Relaxed surfaces of CaC2Zr2N2Hf (R3m)

Miller indices refer to the conventional cell with roughly a = 3.3 Å, c = 33.0 Å. A slab's termination, or an adsorbate's site, needn't be the most stable one. Unless it was free, the lattice is the bulk crystal's, which may come from another functional.

A (01-18) slab (10 C, 5 Ca, 5 Hf, 10 N and 10 Zr atoms), relaxed in r2SCAN with the first 8 atoms held:
40
Lattice="3.3052 0 0 0 13.419 0 0 0 24.6794" pbc="T T F"
N 0 0.167 12.218
Ca 1.653 2.013 12.335
Hf 1.653 5.377 12.341
C 0 7.034 12.327
Zr 1.653 8.705 12.323
C 0 10.376 12.318
Zr 1.653 12.057 12.321
N 0 3.873 12.461
Ca 1.653 5.281 7.519
N 0 3.376 7.588
C 0 0.186 7.657
Zr 1.653 1.937 7.719
C 0 10.283 7.687
Zr 1.653 11.985 7.693
N 0 7.15 7.794
Hf 1.653 8.657 7.797
N 1.653 1.82 9.839
Zr 0 0.26 9.973
Ca 0 3.672 9.975
Hf 0 6.975 9.986
C 1.653 8.66 9.972
Zr 0 10.346 10.003
C 1.653 12.024 9.95
N 1.653 5.499 10.101
N 1.653 11.953 14.585
Ca 0 0.35 14.677
Hf 0 3.762 14.666
C 1.653 5.386 14.69
Zr 0 7.07 14.659
C 1.653 8.741 14.701
Zr 0 10.452 14.701
N 1.653 2.224 14.8
Hf 1.653 2.09 16.893
Zr 1.653 8.754 16.911
N 0 10.299 16.903
C 0 3.805 16.974
Zr 1.653 5.407 16.951
C 0 7.11 16.977
N 0 0.686 17.052
Ca 1.653 12.172 17.147

A (0 1 -1 11) slab (20 C, 10 Ca, 10 Hf, 20 N and 20 Zr atoms), relaxed in r2SCAN with the first 30 atoms held:
80
Lattice="6.6103 0 0 1.6526 15.2302 0 0 0 25.3911" pbc="T T F"
C 3.305 6.285 10.86
C 6.61 6.285 10.86
Zr 1.653 7.945 11.123
Zr 4.958 7.945 11.123
N 3.305 9.472 11.258
N 6.61 9.472 11.258
Ca 1.653 11.278 11.658
Ca 4.958 11.278 11.658
N 3.305 13.095 12.07
N 6.61 13.095 12.07
Hf 1.653 14.6 12.185
Hf 4.958 14.6 12.185
C 1.653 1.009 12.426
C 4.958 1.009 12.426
Zr 3.305 2.661 12.681
Zr 6.61 2.661 12.681
C 1.653 4.312 12.934
C 4.958 4.312 12.934
Zr 3.305 5.973 13.197
Zr 6.61 5.973 13.197
N 1.653 7.499 13.332
N 4.958 7.499 13.332
Ca 3.305 9.305 13.733
Ca 6.61 9.305 13.733
N 1.653 11.123 14.145
N 4.958 11.123 14.145
Hf 3.305 12.628 14.259
Hf 6.61 12.628 14.259
C 1.653 14.266 14.501
C 4.958 14.266 14.501
Ca 6.61 0.432 7.453
N 1.573 1.954 7.995
N 5.037 1.954 7.995
Hf 3.305 3.278 8.187
Hf 6.61 3.416 8.242
C 1.667 4.994 8.362
C 4.944 4.994 8.363
Zr 3.305 6.603 8.611
Zr 6.61 6.626 8.633
C 1.653 8.248 8.843
C 4.958 8.249 8.842
Zr 3.305 9.914 9.161
Zr 6.609 9.92 9.158
N 1.652 11.388 9.259
N 4.959 11.376 9.271
Ca 3.331 13.201 9.559
Ca 6.585 13.203 9.56
N 1.653 15.037 9.824
Hf 1.681 1.302 10.081
Hf 4.929 1.302 10.081
N 4.958 15.034 10.058
C 3.305 2.952 10.325
C 6.61 2.996 10.393
Zr 1.654 4.643 10.656
Zr 4.956 4.643 10.656
Zr 1.651 0.681 14.726
Zr 4.959 0.681 14.726
C 3.305 2.317 14.994
C 6.61 2.36 15.065
Zr 1.626 4.033 15.332
Zr 4.984 4.033 15.332
N 6.61 5.56 15.346
N 3.305 5.557 15.614
Ca 1.628 7.386 15.84
Ca 4.983 7.384 15.839
N 3.306 9.231 16.128
N 6.61 9.24 16.119
Hf 1.652 10.672 16.2
Hf 4.958 10.665 16.201
C 3.305 12.308 16.521
C 6.611 12.308 16.522
Zr 4.958 13.91 16.732
Zr 1.652 13.931 16.755
C 1.638 0.307 17.014
C 4.973 0.307 17.014
Zr 3.305 1.893 17.186
Zr 6.61 2.031 17.238
N 1.734 3.384 17.425
N 4.875 3.385 17.425
Ca 3.305 4.909 17.962

A (0001) slab (4 C, 2 Ca, 2 Hf, 4 N and 4 Zr atoms), relaxed in r2SCAN with the first 6 atoms held:
16
Lattice="3.3052 0 0 0 5.7247 0 0 0 26.0566" pbc="T T F"
C 0 0 11.635
C 1.653 2.862 11.635
Zr 1.653 0.954 13.007
Zr 0 3.816 13.007
C 0 1.908 14.378
C 1.653 4.771 14.378
Ca 0 5.634 7.741
N 1.653 0.872 9.068
N 0 3.888 9.224
Hf 0 1.972 10.185
Hf 1.653 4.752 10.312
Zr 1.653 2.875 15.729
Zr 0 5.662 15.869
N 0 3.745 16.837
N 1.653 1.043 17.01
Ca 0 2.008 18.324

A (01-15) slab (16 C, 8 Ca, 8 Hf, 16 N and 16 Zr atoms), relaxed in r2SCAN with the first 22 atoms held:
64
Lattice="6.6103 0 0 1.6526 12.0235 0 0 0 25.5296" pbc="T T F"
C 1.653 5.916 11.111
C 4.958 5.916 11.111
Zr 3.305 4.279 11.443
Zr 6.61 4.279 11.443
C 1.653 2.641 11.774
C 4.958 2.641 11.774
Hf 3.305 1.019 12.112
Hf 6.61 1.019 12.112
N 3.305 11.591 12.524
N 6.61 11.591 12.524
Ca 1.653 9.742 12.765
Ca 4.958 9.742 12.765
N 3.305 7.909 13.012
N 6.61 7.909 13.012
Zr 1.653 6.43 13.412
Zr 4.958 6.43 13.412
C 3.305 4.781 13.738
C 6.61 4.781 13.738
Zr 1.653 3.144 14.07
Zr 4.958 3.144 14.07
C 3.305 1.505 14.401
C 6.61 1.505 14.401
Ca 1.655 11.572 7.328
N 3.211 9.981 7.826
N 6.706 9.985 7.834
Zr 4.96 8.784 8.22
Zr 1.653 8.624 8.274
C 6.6 6.962 8.548
C 3.316 6.965 8.567
Zr 1.651 5.429 8.904
Zr 4.958 5.455 8.877
C 3.304 3.753 9.196
C 6.611 3.769 9.22
Hf 1.67 2.226 9.619
Hf 4.941 2.233 9.628
N 6.613 0.713 9.73
N 3.302 0.789 9.964
Ca 3.335 10.942 10.032
Ca 6.581 10.944 10.029
N 4.961 9.07 10.321
N 1.651 9.027 10.388
Zr 3.307 7.561 10.797
Zr 6.611 7.566 10.8
Hf 3.303 11.916 14.704
Hf 6.61 11.91 14.699
N 4.96 10.472 15.11
N 1.649 10.432 15.172
Ca 3.272 8.53 15.487
Ca 6.642 8.527 15.488
N 1.655 6.668 15.573
N 4.955 6.757 15.85
Zr 3.289 5.207 15.937
Zr 6.626 5.2 15.928
C 4.956 3.635 16.294
C 1.654 3.66 16.332
Zr 3.308 1.983 16.609
Zr 6.609 1.958 16.631
C 1.642 0.457 16.929
C 4.968 0.461 16.955
Hf 4.957 10.852 17.189
Hf 1.649 10.709 17.252
N 3.393 9.537 17.664
N 6.52 9.531 17.656
Ca 4.955 7.949 18.191
